Relaxed point defects in TlGaTe2 (I4/mcm)

Each is one defect in a periodic cell, named by the atoms that it adds and removes. Nearby atoms may have rearranged, and its site needn't be the most stable one. Unless it was free, the lattice is the bulk crystal's, which may come from another functional.

One Ga vacancy (Ga15Te32Tl16, net moment 0.7 μB), relaxed in r2SCAN+rVV10:
63
Lattice="0 0 13.6731 8.4652 -8.4652 -6.8365 8.4652 8.4652 6.8365" pbc="T T T"
Tl 8.4 -8.28 -5.146
Te 9.466 -5.233 -3.651
Tl 12.722 -4.206 -1.717
Ga 8.468 -4.235 -1.422
Te 5.66 -1.428 -0.017
Te 14.141 -1.433 -0.004
Te 7.009 -5.694 0.122
Te 9.927 -2.776 0.122
Tl 4.182 -4.158 1.734
Ga 4.214 0.018 1.683
Ga 12.677 -0.026 1.706
Tl 8.391 0.05 1.734
Ga 8.468 -4.235 1.816
Te 11.249 -1.454 3.412
Te 2.776 -1.396 3.398
Te 14.103 1.4 3.433
Te 5.628 1.457 3.398
Te 9.917 2.816 3.402
Te 9.915 -5.683 3.456
Te 7.02 -2.788 3.456
Tl 8.413 -8.412 5.125
Tl 4.291 -4.29 5.125
Tl 12.645 -4.18 5.125
Tl 8.523 -0.058 5.125
Ga 4.247 -0.014 5.111
Ga 12.671 -0.032 5.131
Tl 16.903 -0.024 5.12
Ga 8.468 4.23 5.111
Tl 12.679 4.2 5.12
Ga 8.468 -4.235 5.192
Te 6.987 -5.716 6.721
Te 9.948 -2.755 6.721
Te 5.685 -1.452 6.809
Te 14.131 -1.443 6.833
Te 2.81 1.423 6.819
Te 11.26 1.428 6.833
Te 7.048 2.783 6.818
Te 9.888 5.677 6.818
Tl 4.423 -4.303 8.527
Tl 12.512 -4.167 8.527
Tl 8.536 -0.191 8.527
Ga 4.256 -0.024 8.519
Ga 12.724 0.021 8.543
Ga 8.468 4.23 8.526
Tl 0.08 -0.055 8.57
Tl 4.288 4.153 8.57
Te 7.47 -3.237 10.022
Te 2.842 -1.462 10.235
Te 5.695 1.391 10.235
Te 14.152 1.449 10.248
Te 9.882 2.781 10.239
Te 7.054 5.679 10.239
Te 11.297 -1.406 10.269
Ga 4.224 0.009 11.947
Ga 8.468 4.23 11.948
Tl 8.497 0.019 11.956
Ga 12.73 0.027 11.967
Te 2.786 1.447 13.645
Te 11.27 1.438 13.669
Te 7.021 2.81 13.655
Te 9.915 5.65 13.655
Ga 8.468 4.23 15.362
Te 7.018 5.644 17.075
